Relaxed crystal structures

CdGe8Se2 (P-3m1), relaxed in r2SCAN+rVV10:
{"group": "P-3m1", "cell": {"a": 4.053, "c": 18.173}, "sites": [["Cd", "1a", 0, 0, 0], ["Se", "2d", "1/3", "2/3", 0.0801], ["Ge", "2d", "1/3", "2/3", 0.2104], ["Ge", "2d", "2/3", "1/3", 0.2532], ["Ge", "2d", "2/3", "1/3", 0.3883], ["Ge", "2c", 0, 0, 0.4325]]}

Ge10Se3 (Im-3), relaxed in r2SCAN+rVV10:
{"group": "Im-3", "cell": {"a": 10.596}, "sites": [["Ge", "16f", 0.1847, 0.1847, 0.1847], ["Ge", "24g", 0, 0.3066, 0.1156], ["Se", "12e", 0.2357, 0, 0.5]]}

Ge5Se2 (Cmmm), relaxed in r2SCAN+rVV10:
{"group": "Cmmm", "cell": {"a": 11.615, "b": 15.959, "c": 3.899}, "sites": [["Ge", "8p", 0.109, 0.1247, 0], ["Ge", "8q", 0.1606, 0.21, 0.5], ["Ge", "4j", 0, 0.3064, 0.5], ["Se", "4g", 0.2218, 0, 0], ["Se", "4i", 0, 0.3969, 0]]}

Ge10Te3 (Im-3), relaxed in r2SCAN+rVV10:
{"group": "Im-3", "cell": {"a": 10.871}, "sites": [["Ge", "16f", 0.1848, 0.1848, 0.1848], ["Ge", "24g", 0, 0.2959, 0.1136], ["Te", "12e", 0.2414, 0, 0.5]]}
